Relaxed structures from a DFT study of Mn on Ga's site at the threading edge (a-type) dislocation in GaN (P63mc)

They can include metastable forms and reference structures, such as a clean host or a free molecule. Learned potentials proposed many of the starting structures, and made any amorphous part.

The defect in the dipole's cell (Ga339MnN340, net moment 4 μB), relaxed in r2SCAN:
680
Lattice="27.1054 0 -0.0001 1.511 27.6512 -0.0001 0 0 10.3674" pbc="T T T"
Ga 16.189 1.614 0.001
Ga 19.52 1.555 0
Ga 22.859 1.604 0.001
Ga 12.819 1.768 0.002
Ga 26.247 1.753 0.002
Ga 2.556 1.932 0.003
Ga 9.426 1.944 0.003
Ga 5.995 2.117 0
Ga 21.162 4.281 -0.001
Ga 4.122 4.734 0.002
Ga 7.866 4.752 0.002
Ga 19.522 7.014 -0.001
Ga 17.974 9.807 0.001
Ga 21.074 9.773 0.001
Ga 24.166 9.85 0.001
Ga 14.91 9.945 0
Ga 27.196 10.045 -0.001
Ga 19.519 12.543 0.002
Ga 22.58 12.565 0.002
Ga 16.497 12.694 0
Ga 25.589 12.764 -0.001
Ga 21.039 15.257 0
Ga 18.054 15.422 0
Ga 24.019 15.465 0
Ga 15.082 15.665 0
Ga 16.738 18.417 0.005
Ga 25.323 18.477 0.005
Ga 13.707 18.605 0.004
Ga 1.265 18.683 0.003
Ga 18.854 21.111 0.003
Ga 23.205 21.134 0.001
Ga 15.583 21.286 0.001
Ga 26.491 21.333 0
Ga 12.349 21.445 0.004
Ga 2.643 21.487 0.002
Ga 5.878 21.545 0.009
Ga 9.127 21.526 0.008
Ga 21.031 23.7 0.007
Ga 17.53 23.897 0.007
Ga 24.54 23.915 0.007
Ga 14.149 24.076 0.005
Ga 27.942 24.101 0.004
Ga 4.192 24.239 0.008
Ga 10.812 24.222 0.009
Ga 7.505 24.274 0.013
Ga 19.346 26.494 0.001
Ga 22.718 26.496 0.001
Ga 15.942 26.662 0.005
Ga 26.137 26.666 0.005
Ga 2.44 26.841 0.005
Ga 12.555 26.836 0.005
Ga 5.834 26.987 0.006
Ga 9.175 26.986 0.006
N 5.212 7.798 1.949
N 17.977 9.816 1.946
N 21.078 9.778 1.945
N 24.171 9.858 1.945
N 14.906 9.955 1.947
N 11.877 10.147 1.943
N 27.212 10.053 1.942
N 3.036 10.378 1.921
N 8.943 10.422 1.921
N 5.989 10.654 1.897
N 19.526 12.56 1.937
N 22.574 12.581 1.936
N 16.504 12.705 1.941
N 25.582 12.774 1.938
N 13.51 12.916 1.943
N 1.436 13.067 1.934
N 10.533 13.14 1.934
N 4.439 13.299 1.924
N 7.527 13.322 1.923
N 21.037 15.292 1.92
N 18.048 15.428 1.933
N 24.022 15.471 1.931
N 15.086 15.684 1.944
N 26.972 15.782 1.939
N 12.092 15.878 1.939
N 2.883 15.989 1.934
N 9.06 16.04 1.931
N 5.97 16.081 1.93
N 19.574 18.108 1.911
N 22.487 18.125 1.91
N 16.697 18.441 1.942
N 25.361 18.498 1.94
N 13.692 18.62 1.946
N 1.278 18.695 1.943
N 4.369 18.8 1.939
N 7.515 18.823 1.888
N 10.638 18.754 1.941
N 18.593 21.156 1.931
N 23.46 21.176 1.93
N 26.566 21.343 1.95
N 19.52 1.533 1.965
N 16.192 1.589 1.967
N 22.856 1.576 1.967
N 12.817 1.746 1.967
N 26.25 1.726 1.967
N 2.561 1.907 1.97
N 9.42 1.922 1.971
N 5.995 2.083 1.978
N 17.881 4.279 1.961
N 21.164 4.265 1.961
N 24.473 4.335 1.962
N 14.585 4.372 1.962
N 0.732 4.494 1.965
N 11.241 4.535 1.965
N 4.169 4.706 1.973
N 7.817 4.726 1.974
N 19.524 7.009 1.954
N 22.734 7.03 1.954
N 16.322 7.074 1.955
N 25.956 7.143 1.955
N 13.119 7.213 1.956
N 2.094 7.361 1.952
N 9.891 7.414 1.952
N 6.781 7.809 1.95
N 15.504 21.301 1.951
N 12.343 21.447 1.956
N 2.648 21.484 1.954
N 5.834 21.533 1.967
N 9.172 21.51 1.973
N 21.03 23.641 1.983
N 17.517 23.887 1.972
N 24.552 23.902 1.971
N 14.142 24.063 1.966
N 27.948 24.083 1.965
N 4.191 24.221 1.968
N 7.506 24.247 1.974
N 10.811 24.204 1.97
N 19.351 26.463 1.972
N 22.712 26.463 1.972
N 15.942 26.638 1.969
N 26.138 26.638 1.968
N 2.44 26.812 1.968
N 12.554 26.812 1.969
N 5.832 26.96 1.973
N 9.178 26.96 1.974
Ga 19.916 19.933 2.497
Ga 22.141 19.949 2.495
Ga 17.85 0.675 2.593
Ga 21.191 0.674 2.593
Ga 14.472 0.828 2.595
Ga 24.584 0.825 2.595
Ga 0.887 0.999 2.597
Ga 11.084 1.002 2.597
Ga 4.309 1.165 2.595
Ga 7.679 1.167 2.595
Ga 16.216 3.439 2.593
Ga 19.52 3.382 2.593
Ga 22.83 3.423 2.593
Ga 12.88 3.588 2.594
Ga 26.186 3.565 2.594
Ga 2.484 3.749 2.598
Ga 9.497 3.767 2.598
Ga 5.995 3.964 2.599
Ga 17.908 6.123 2.593
Ga 21.135 6.107 2.593
Ga 14.684 6.217 2.592
Ga 24.374 6.176 2.592
Ga 0.53 6.331 2.591
Ga 11.448 6.378 2.591
Ga 3.82 6.531 2.592
Ga 8.174 6.554 2.593
Ga 19.519 8.848 2.595
Ga 16.401 8.916 2.595
Ga 22.65 8.868 2.595
Ga 25.758 8.98 2.595
Ga 13.322 9.058 2.594
Ga 1.702 9.187 2.595
Ga 10.29 9.249 2.594
Ga 4.612 9.556 2.587
Ga 7.378 9.573 2.586
Ga 17.979 11.648 2.594
Ga 21.058 11.607 2.594
Ga 24.132 11.689 2.594
Ga 14.945 11.798 2.593
Ga 27.153 11.895 2.591
Ga 11.945 12 2.589
Ga 3.009 12.2 2.588
Ga 8.972 12.245 2.586
Ga 5.989 12.411 2.586
Ga 19.513 14.376 2.591
Ga 22.575 14.397 2.591
Ga 16.5 14.537 2.592
Ga 25.582 14.605 2.59
Ga 13.526 14.764 2.59
Ga 1.437 14.897 2.589
Ga 10.53 14.973 2.586
Ga 4.448 15.105 2.587
Ga 7.508 15.129 2.582
Ga 21.037 17.088 2.576
Ga 18.059 17.246 2.588
Ga 24.013 17.287 2.587
Ga 15.136 17.53 2.592
Ga 26.933 17.617 2.592
Ga 12.123 17.713 2.589
Ga 2.854 17.809 2.589
Ga 5.953 17.911 2.572
Ga 9.054 17.872 2.573
Ga 16.991 20.262 2.59
Ga 25.073 20.312 2.589
Ga 13.877 20.45 2.59
Ga 28.203 20.516 2.589
Ga 4.266 20.621 2.597
Ga 10.733 20.576 2.6
Mn 7.506 20.676 2.572
Ga 19.162 22.913 2.595
Ga 22.902 22.932 2.594
Ga 15.768 23.12 2.589
Ga 26.31 23.157 2.589
Ga 2.552 23.311 2.593
Ga 12.442 23.276 2.594
Ga 5.852 23.371 2.605
Ga 9.152 23.358 2.607
Ga 21.031 25.546 2.591
Ga 17.601 25.72 2.594
Ga 24.469 25.733 2.594
Ga 14.208 25.896 2.596
Ga 27.881 25.913 2.595
Ga 10.838 26.048 2.598
Ga 4.164 26.06 2.597
Ga 7.505 26.098 2.598
N 17.912 6.128 4.546
N 21.128 6.114 4.546
N 14.709 6.217 4.545
N 24.349 6.181 4.545
N 0.449 6.323 4.541
N 11.533 6.365 4.542
N 3.563 6.49 4.521
N 8.437 6.51 4.521
N 19.516 8.842 4.539
N 16.403 8.906 4.538
N 22.644 8.862 4.538
N 13.34 9.043 4.537
N 25.743 8.968 4.535
N 1.664 9.167 4.53
N 10.332 9.225 4.531
N 4.54 9.541 4.499
N 7.454 9.558 4.499
N 17.969 11.631 4.533
N 21.057 11.594 4.533
N 24.141 11.672 4.532
N 14.938 11.782 4.535
N 27.159 11.88 4.531
N 11.941 11.98 4.533
N 3.006 12.195 4.519
N 8.978 12.239 4.519
N 5.99 12.375 4.506
N 19.5 14.348 4.522
N 22.589 14.369 4.522
N 16.494 14.526 4.53
N 25.591 14.595 4.528
N 13.518 14.746 4.535
N 1.445 14.889 4.528
N 10.522 14.964 4.527
N 4.455 15.09 4.521
N 7.5 15.111 4.517
N 21.039 17.013 4.493
N 18.085 17.244 4.517
N 23.991 17.286 4.516
N 15.151 17.516 4.538
N 26.919 17.609 4.534
N 12.124 17.709 4.536
N 2.853 17.807 4.532
N 5.953 17.904 4.52
N 9.047 17.865 4.521
N 20.246 19.857 4.545
N 21.815 19.867 4.544
N 17.138 20.25 4.547
N 24.929 20.303 4.545
N 28.168 20.52 4.548
N 17.846 0.699 4.561
N 21.195 0.699 4.56
N 14.472 0.852 4.559
N 24.583 0.853 4.558
N 0.885 1.03 4.561
N 11.086 1.028 4.561
N 4.313 1.202 4.566
N 7.675 1.201 4.566
N 19.519 3.397 4.554
N 22.828 3.443 4.554
N 16.217 3.455 4.554
N 12.888 3.603 4.555
N 26.177 3.585 4.555
N 2.471 3.764 4.562
N 9.511 3.779 4.563
N 5.996 4.024 4.575
N 13.914 20.45 4.55
N 4.281 20.64 4.551
N 10.716 20.594 4.555
N 7.505 20.72 4.564
N 19.21 22.939 4.567
N 22.856 22.959 4.566
N 15.788 23.13 4.559
N 26.292 23.171 4.558
N 2.548 23.332 4.557
N 12.445 23.294 4.559
N 5.853 23.412 4.562
N 9.153 23.396 4.564
N 21.031 25.58 4.568
N 17.605 25.741 4.562
N 24.465 25.757 4.561
N 14.21 25.92 4.561
N 27.879 25.941 4.56
N 4.165 26.093 4.563
N 7.505 26.13 4.563
N 10.837 26.078 4.563
Ga 4.885 7.716 5.084
Ga 7.111 7.732 5.084
Ga 16.189 1.614 5.185
Ga 19.52 1.555 5.184
Ga 22.859 1.604 5.185
Ga 12.82 1.77 5.186
Ga 26.246 1.754 5.186
Ga 2.555 1.933 5.186
Ga 9.426 1.945 5.186
Ga 5.995 2.119 5.184
Ga 17.881 4.294 5.183
Ga 21.162 4.281 5.183
Ga 14.591 4.386 5.181
Ga 24.465 4.354 5.181
Ga 0.711 4.508 5.179
Ga 11.262 4.545 5.178
Ga 4.122 4.734 5.185
Ga 7.866 4.753 5.186
Ga 19.522 7.014 5.183
Ga 22.72 7.035 5.182
Ga 16.333 7.076 5.181
Ga 25.912 7.146 5.18
Ga 13.166 7.211 5.179
Ga 1.947 7.352 5.179
Ga 10.042 7.403 5.179
Ga 17.974 9.807 5.185
Ga 21.074 9.773 5.185
Ga 14.91 9.945 5.184
Ga 24.166 9.85 5.185
Ga 27.196 10.045 5.183
Ga 11.895 10.134 5.182
Ga 3.014 10.378 5.176
Ga 8.969 10.42 5.175
Ga 5.99 10.579 5.163
Ga 19.519 12.543 5.186
Ga 22.58 12.565 5.186
Ga 16.497 12.694 5.184
Ga 25.589 12.764 5.183
Ga 13.502 12.898 5.182
Ga 1.445 13.058 5.18
Ga 10.526 13.13 5.178
Ga 4.454 13.272 5.176
Ga 7.515 13.294 5.175
Ga 21.039 15.257 5.184
Ga 18.054 15.422 5.184
Ga 24.019 15.465 5.184
Ga 15.081 15.665 5.184
Ga 26.979 15.768 5.183
Ga 12.082 15.865 5.182
Ga 2.894 15.976 5.181
Ga 9.046 16.028 5.171
Ga 5.972 16.07 5.17
Ga 19.649 18.093 5.182
Ga 22.416 18.11 5.182
Ga 16.737 18.417 5.189
Ga 25.324 18.477 5.189
Ga 13.706 18.606 5.187
Ga 1.266 18.684 5.186
Ga 4.373 18.801 5.179
Ga 7.509 18.847 5.163
Ga 10.629 18.751 5.181
Ga 18.854 21.112 5.187
Ga 23.205 21.134 5.185
Ga 15.584 21.287 5.186
Ga 26.491 21.333 5.185
Ga 12.352 21.449 5.191
Ga 2.642 21.491 5.188
Ga 5.878 21.572 5.193
Ga 9.133 21.555 5.197
Ga 21.031 23.7 5.191
Ga 17.53 23.897 5.191
Ga 24.54 23.916 5.191
Ga 14.15 24.078 5.189
Ga 27.941 24.102 5.188
Ga 4.188 24.247 5.192
Ga 10.816 24.231 5.193
Ga 7.505 24.282 5.194
Ga 19.346 26.494 5.185
Ga 22.717 26.496 5.185
Ga 15.943 26.663 5.189
Ga 26.136 26.667 5.188
Ga 2.438 26.843 5.189
Ga 12.557 26.839 5.189
Ga 5.833 26.991 5.189
Ga 9.176 26.989 5.189
N 19.52 1.533 7.149
N 17.881 4.279 7.144
N 21.164 4.265 7.144
N 24.473 4.335 7.145
N 14.585 4.372 7.146
N 0.731 4.494 7.148
N 11.241 4.535 7.149
N 19.524 7.009 7.138
N 22.734 7.03 7.138
N 16.322 7.075 7.139
N 25.956 7.144 7.138
N 13.119 7.214 7.139
N 2.094 7.361 7.135
N 9.892 7.415 7.136
N 5.212 7.797 7.133
N 6.781 7.809 7.134
N 17.977 9.816 7.13
N 21.078 9.779 7.129
N 24.171 9.858 7.128
N 14.906 9.956 7.131
N 11.877 10.148 7.127
N 27.212 10.054 7.126
N 3.035 10.378 7.105
N 8.943 10.422 7.104
N 5.988 10.653 7.08
N 19.526 12.56 7.121
N 22.574 12.581 7.12
N 16.503 12.705 7.125
N 25.582 12.775 7.122
N 13.509 12.917 7.126
N 1.436 13.068 7.118
N 10.533 13.14 7.117
N 4.438 13.298 7.108
N 7.527 13.32 7.106
N 21.037 15.292 7.104
N 18.048 15.429 7.116
N 24.022 15.471 7.115
N 15.085 15.686 7.127
N 26.973 15.783 7.123
N 12.09 15.882 7.123
N 2.885 15.992 7.119
N 9.058 16.038 7.111
N 5.97 16.076 7.109
N 19.573 18.109 7.095
N 22.487 18.126 7.094
N 16.695 18.441 7.126
N 25.362 18.498 7.124
N 13.689 18.622 7.129
N 1.281 18.696 7.126
N 4.377 18.805 7.121
N 7.511 18.835 7.114
N 10.629 18.76 7.124
N 18.59 21.156 7.116
N 23.462 21.176 7.114
N 15.497 21.301 7.136
N 26.573 21.343 7.134
N 12.324 21.449 7.142
N 2.669 21.486 7.14
N 9.124 21.542 7.15
N 5.888 21.556 7.147
N 14.141 24.063 7.15
N 27.95 24.082 7.149
N 16.192 1.589 7.151
N 22.856 1.576 7.15
N 12.818 1.747 7.151
N 26.25 1.726 7.15
N 2.56 1.908 7.154
N 9.421 1.924 7.155
N 5.995 2.085 7.161
N 4.168 4.707 7.157
N 7.817 4.726 7.158
N 21.03 23.64 7.167
N 17.516 23.886 7.156
N 24.554 23.901 7.155
N 4.194 24.224 7.153
N 10.812 24.211 7.155
N 7.507 24.264 7.157
N 19.351 26.463 7.156
N 22.713 26.463 7.156
N 15.941 26.638 7.153
N 26.138 26.638 7.152
N 2.44 26.814 7.152
N 12.556 26.814 7.153
N 5.831 26.964 7.157
N 9.18 26.964 7.157
Ga 19.915 19.934 7.68
Ga 22.141 19.95 7.679
Ga 17.85 0.675 7.777
Ga 21.191 0.674 7.777
Ga 14.472 0.828 7.779
Ga 24.584 0.825 7.779
Ga 0.887 1 7.781
Ga 11.085 1.004 7.781
Ga 4.308 1.168 7.779
Ga 7.68 1.17 7.779
Ga 16.216 3.439 7.777
Ga 19.52 3.382 7.777
Ga 22.83 3.423 7.777
Ga 12.88 3.589 7.777
Ga 26.186 3.565 7.778
Ga 2.484 3.75 7.782
Ga 9.498 3.768 7.782
Ga 5.995 3.965 7.782
Ga 17.908 6.123 7.777
Ga 21.135 6.107 7.777
Ga 14.684 6.217 7.776
Ga 24.374 6.176 7.776
Ga 0.53 6.332 7.775
Ga 11.448 6.378 7.774
Ga 3.82 6.532 7.775
Ga 8.174 6.554 7.776
Ga 19.519 8.848 7.778
Ga 16.401 8.917 7.779
Ga 22.65 8.868 7.778
Ga 25.758 8.98 7.779
Ga 13.323 9.058 7.778
Ga 1.702 9.187 7.779
Ga 10.291 9.249 7.778
Ga 4.612 9.555 7.77
Ga 7.378 9.573 7.769
Ga 17.979 11.648 7.778
Ga 21.058 11.607 7.777
Ga 24.132 11.689 7.777
Ga 14.945 11.799 7.777
Ga 27.153 11.896 7.774
Ga 11.945 12 7.773
Ga 3.009 12.2 7.771
Ga 8.973 12.245 7.77
Ga 5.989 12.41 7.769
Ga 19.512 14.376 7.775
Ga 22.575 14.397 7.774
Ga 16.5 14.538 7.775
Ga 25.582 14.605 7.774
Ga 13.525 14.766 7.773
Ga 1.438 14.899 7.772
Ga 10.528 14.973 7.768
Ga 4.448 15.103 7.769
Ga 7.507 15.126 7.766
Ga 21.037 17.089 7.76
Ga 18.059 17.247 7.772
Ga 24.013 17.288 7.771
Ga 15.133 17.531 7.776
Ga 26.935 17.618 7.775
Ga 12.118 17.719 7.773
Ga 2.858 17.814 7.772
Ga 5.95 17.897 7.757
Ga 9.055 17.862 7.758
Ga 16.987 20.263 7.773
Ga 25.077 20.312 7.772
Ga 13.866 20.453 7.773
Ga 28.215 20.518 7.772
Ga 4.298 20.629 7.773
Ga 10.7 20.588 7.775
Ga 7.503 20.662 7.769
Ga 19.161 22.913 7.779
Ga 22.903 22.931 7.778
Ga 15.766 23.12 7.773
Ga 26.312 23.157 7.772
Ga 2.556 23.312 7.778
Ga 12.438 23.279 7.779
Ga 5.859 23.384 7.786
Ga 9.148 23.372 7.788
Ga 21.031 25.546 7.774
Ga 17.6 25.72 7.778
Ga 24.47 25.732 7.778
Ga 14.208 25.897 7.779
Ga 27.882 25.913 7.779
Ga 4.164 26.062 7.781
Ga 7.505 26.107 7.783
Ga 10.839 26.052 7.782
N 17.846 0.699 9.744
N 21.195 0.699 9.744
N 14.471 0.851 9.743
N 24.584 0.853 9.742
N 0.886 1.028 9.745
N 11.085 1.026 9.745
N 19.519 3.397 9.738
N 22.828 3.443 9.738
N 16.217 3.455 9.738
N 12.888 3.602 9.739
N 26.178 3.584 9.738
N 2.471 3.763 9.746
N 9.511 3.778 9.747
N 17.912 6.127 9.73
N 21.128 6.114 9.73
N 14.709 6.217 9.729
N 24.349 6.181 9.729
N 0.449 6.322 9.725
N 11.533 6.364 9.725
N 3.563 6.489 9.705
N 8.437 6.509 9.705
N 19.516 8.842 9.723
N 16.403 8.906 9.722
N 22.644 8.862 9.722
N 13.34 9.042 9.72
N 25.742 8.968 9.719
N 1.663 9.166 9.714
N 10.332 9.224 9.714
N 4.54 9.54 9.682
N 7.454 9.557 9.682
N 17.969 11.631 9.717
N 21.057 11.593 9.716
N 24.141 11.672 9.715
N 14.939 11.782 9.718
N 27.159 11.88 9.715
N 11.942 11.979 9.717
N 3.005 12.193 9.703
N 8.979 12.237 9.702
N 5.99 12.373 9.69
N 19.5 14.348 9.706
N 22.588 14.369 9.705
N 16.495 14.526 9.714
N 25.59 14.595 9.712
N 13.519 14.745 9.718
N 1.443 14.888 9.711
N 10.524 14.96 9.71
N 4.453 15.084 9.704
N 7.5 15.108 9.702
N 21.038 17.013 9.677
N 18.085 17.243 9.701
N 23.99 17.286 9.7
N 15.152 17.516 9.721
N 26.917 17.609 9.718
N 12.126 17.706 9.719
N 2.85 17.804 9.715
N 9.058 17.848 9.7
N 5.94 17.886 9.699
N 20.247 19.857 9.729
N 21.815 19.867 9.728
N 17.138 20.25 9.73
N 24.929 20.303 9.728
N 13.913 20.449 9.733
N 28.168 20.519 9.73
N 4.281 20.63 9.727
N 10.714 20.585 9.731
N 7.501 20.659 9.728
N 22.856 22.959 9.749
N 15.787 23.129 9.743
N 26.292 23.171 9.741
N 2.549 23.329 9.741
N 12.444 23.291 9.744
N 17.605 25.741 9.746
N 24.465 25.757 9.745
N 14.209 25.918 9.745
N 27.88 25.939 9.744
N 4.168 26.087 9.747
N 7.505 26.124 9.749
N 10.834 26.072 9.748
N 4.313 1.199 9.751
N 7.675 1.199 9.751
N 5.996 4.023 9.759
N 19.209 22.939 9.75
N 5.858 23.393 9.75
N 9.147 23.376 9.753
N 21.031 25.58 9.752
Ga 4.885 7.715 10.268
Ga 7.111 7.731 10.268
Ga 5.99 10.577 10.347
Ga 7.507 18.808 10.333
Ga 17.881 4.293 10.366
Ga 14.591 4.386 10.365
Ga 24.466 4.353 10.365
Ga 0.711 4.508 10.363
Ga 11.261 4.545 10.362
Ga 22.72 7.035 10.366
Ga 16.333 7.076 10.365
Ga 25.912 7.145 10.363
Ga 13.166 7.211 10.362
Ga 1.947 7.352 10.363
Ga 10.042 7.402 10.362
Ga 11.895 10.133 10.365
Ga 3.013 10.377 10.36
Ga 8.969 10.419 10.359
Ga 13.502 12.897 10.365
Ga 1.444 13.057 10.363
Ga 10.527 13.127 10.362
Ga 4.452 13.269 10.36
Ga 7.514 13.292 10.359
Ga 26.979 15.767 10.366
Ga 12.083 15.863 10.364
Ga 2.893 15.974 10.363
Ga 9.048 16.02 10.359
Ga 5.968 16.061 10.357
Ga 19.649 18.093 10.365
Ga 22.415 18.11 10.366
Ga 10.631 18.744 10.365
Ga 4.37 18.794 10.363
